Relaxed structures: I4/mmm Bi2O2Se(103) on F-43m ZnSe(110)

2 cells of Bi2O2Se(103) on 3 of ZnSe(110), with [010] along [1-10]; the film is strained by +2.8% and +0.3% in the plane and −1.2% along its normal. The learned potential PET-MAD placed the film on the substrate, for up to three pairs of terminations. DFT then relaxed up to 6 Å on each side of the interface, with the rest of the substrate held and the rest of the film rigid, and the same atoms of each slab alone.

The interface (32 Bi, 32 O, 46 Se and 30 Zn atoms), relaxed in r2SCAN+rVV10:
140
Lattice="3.9914 0 0 0 16.9341 0 0 0 56" pbc="T T F"
Se 3.988 4.356 7.57
Se 3.988 10.001 7.57
Se 3.988 15.646 7.57
Zn 1.991 3.236 8.202
Zn 1.991 8.88 8.202
Zn 1.991 14.525 8.202
Zn 0.001 5.633 9.639
Zn 0.001 11.277 9.639
Zn 0.001 16.922 9.639
Se 1.995 1.408 9.74
Se 1.995 7.052 9.74
Se 1.995 12.697 9.74
Zn 1.997 2.833 11.738
Se 0.001 4.252 11.694
Zn 1.997 8.478 11.738
Se 0.001 9.897 11.694
Zn 1.997 14.122 11.738
Se 0.001 15.541 11.694
Zn 0 0 13.708
Se 1.996 1.411 13.708
Zn 0 5.645 13.708
Se 1.996 7.056 13.708
Zn 0 11.289 13.708
Se 1.996 12.701 13.708
Zn 1.996 2.822 15.704
Se 0 4.234 15.704
Zn 1.996 8.467 15.704
Se 0 9.878 15.704
Zn 1.996 14.112 15.704
Se 0 15.523 15.704
Zn 0 0 17.699
Se 1.996 1.411 17.699
Zn 0 5.645 17.699
Se 1.996 7.056 17.699
Zn 0 11.289 17.699
Se 1.996 12.701 17.699
Zn 1.996 2.822 19.695
Se 0 4.234 19.695
Zn 1.996 8.467 19.695
Se 0 9.878 19.695
Zn 1.996 14.112 19.695
Se 0 15.523 19.695
Se 1.994 1.409 21.707
Zn 3.971 5.619 21.673
Se 1.989 7.034 21.666
Zn 0.017 11.318 21.671
Se 2.005 12.704 21.664
Zn 0 16.91 21.735
Zn 2.152 8.521 23.601
Zn 1.846 2.749 23.749
Se 3.881 4.19 23.689
Se 0.16 9.906 23.658
Zn 1.987 14.1 23.663
Se 3.953 15.505 23.729
Zn 0.193 6.146 25.011
Zn 0.397 11.336 25.608
Se 2.373 12.761 25.63
Se 1.453 1.281 25.657
Se 2.187 7.24 25.666
Zn 3.438 16.767 25.826
O 0.511 10.905 27.532
O 3.114 2.789 27.915
Se 2.976 15.885 28.114
Bi 0.553 13.474 28.191
Bi 3.043 4.935 28.343
Bi 1.17 1.901 28.456
Bi 2.27 10.241 28.549
Se 0.914 7.433 28.751
O 2.654 12.454 29.043
O 1.06 4.077 29.073
O 0.74 13.847 30.416
O 2.982 5.246 30.535
Bi 2.998 7.536 30.922
Bi 0.721 16.137 31.035
Se 0.918 10.327 31.073
Se 2.865 1.649 31.212
Bi 2.62 12.939 31.271
Bi 1.026 4.442 31.435
O 2.8 15.197 31.837
O 0.917 6.58 31.93
O 2.857 7.985 33.282
O 0.861 16.452 33.282
Bi 0.861 1.785 33.788
Bi 2.857 10.252 33.788
Se 2.853 4.412 33.962
Se 0.858 12.879 33.962
Bi 0.863 7.107 34.128
Bi 2.859 15.574 34.128
O 2.854 0.882 34.639
O 0.859 9.349 34.639
O 0.861 2.206 36.06
O 2.857 10.673 36.06
Bi 0.861 4.473 36.567
Bi 2.857 12.94 36.567
Se 2.853 7.1 36.74
Se 0.858 15.567 36.74
Bi 2.859 1.328 36.907
Bi 0.863 9.795 36.907
O 2.854 3.57 37.417
O 0.859 12.037 37.417
O 0.861 4.893 38.838
O 2.857 13.36 38.838
Bi 0.861 7.16 39.345
Bi 2.857 15.628 39.345
Se 0.858 1.32 39.518
Se 2.853 9.787 39.518
Bi 2.859 4.015 39.685
Bi 0.863 12.482 39.685
O 2.854 6.257 40.195
O 0.859 14.724 40.195
O 0.861 7.581 41.616
O 2.857 16.048 41.616
Bi 2.857 1.381 42.123
Bi 0.861 9.848 42.123
Se 0.858 4.008 42.297
Se 2.853 12.475 42.297
Bi 2.859 6.703 42.463
Bi 0.863 15.17 42.463
O 0.859 0.477 42.973
O 2.854 8.945 42.973
O 2.84 1.838 44.355
O 0.844 10.305 44.355
Bi 2.768 4.021 44.817
Bi 0.772 12.488 44.817
Se 1.009 6.671 45.114
Se 3.005 15.139 45.114
Bi 0.79 0.933 45.358
Bi 2.785 9.4 45.358
O 0.812 3.198 45.744
O 2.808 11.665 45.744
O 2.762 4.4 47.146
O 0.766 12.867 47.146
Se 2.867 0.968 47.644
Bi 2.432 6.64 47.6
Se 0.871 9.435 47.644
Bi 0.436 15.107 47.6
Bi 0.733 3.57 47.929
Bi 2.728 12.037 47.929
O 0.74 5.716 48.458
O 2.736 14.183 48.458

The strained slab of I4/mmm Bi2O2Se(103) alone (32 Bi, 32 O and 16 Se atoms), relaxed in r2SCAN+rVV10:
80
Lattice="3.9914 0 0 0 16.9341 0 0 0 34.56" pbc="T T F"
O 2.706 2.761 6.928
O 0.997 11.229 6.927
Bi 2.703 4.926 7.477
Bi 1.001 13.394 7.476
Se 0.718 7.429 7.743
Se 2.987 15.896 7.745
Bi 0.4 1.852 7.778
Bi 3.301 10.321 7.775
O 0.719 4.06 8.265
O 2.985 12.529 8.264
O 2.759 5.26 9.661
O 0.945 13.727 9.66
Bi 2.821 7.545 10.053
Bi 0.899 16.012 10.053
Se 3.013 1.758 10.266
Se 0.683 10.225 10.266
Bi 0.725 4.463 10.572
Bi 2.984 12.931 10.573
O 0.777 6.629 11.044
O 2.926 15.097 11.044
O 2.85 7.984 12.436
O 0.855 16.451 12.436
Bi 0.855 1.784 12.943
Bi 2.85 10.251 12.943
Se 2.847 4.411 13.116
Se 0.851 12.878 13.116
Bi 0.857 7.106 13.283
Bi 2.853 15.573 13.283
O 2.848 0.88 13.793
O 0.852 9.348 13.793
O 0.855 2.204 15.214
O 2.85 10.671 15.214
Bi 0.855 4.471 15.721
Bi 2.85 12.939 15.721
Se 2.847 7.098 15.895
Se 0.851 15.566 15.895
Bi 2.853 1.326 16.061
Bi 0.857 9.793 16.061
O 2.848 3.568 16.571
O 0.852 12.035 16.571
O 0.855 4.892 17.992
O 2.85 13.359 17.992
Bi 0.855 7.159 18.499
Bi 2.85 15.626 18.499
Se 0.851 1.319 18.673
Se 2.847 9.786 18.673
Bi 2.853 4.014 18.839
Bi 0.857 12.481 18.839
O 2.848 6.256 19.35
O 0.852 14.723 19.35
O 0.855 7.579 20.771
O 2.85 16.046 20.771
Bi 2.85 1.38 21.278
Bi 0.855 9.847 21.278
Se 0.851 4.007 21.451
Se 2.847 12.474 21.451
Bi 2.853 6.701 21.618
Bi 0.857 15.168 21.618
O 0.852 0.476 22.128
O 2.848 8.943 22.128
O 2.833 1.836 23.509
O 0.838 10.303 23.509
Bi 2.761 4.019 23.971
Bi 0.765 12.486 23.971
Se 1.002 6.67 24.268
Se 2.998 15.137 24.268
Bi 0.783 0.931 24.513
Bi 2.779 9.398 24.513
O 0.806 3.197 24.898
O 2.801 11.664 24.898
O 2.756 4.399 26.301
O 0.76 12.866 26.301
Se 2.861 0.966 26.798
Bi 2.425 6.639 26.755
Se 0.865 9.433 26.798
Bi 0.43 15.106 26.755
Bi 0.726 3.568 27.083
Bi 2.722 12.035 27.083
O 0.734 5.715 27.612
O 2.729 14.182 27.612
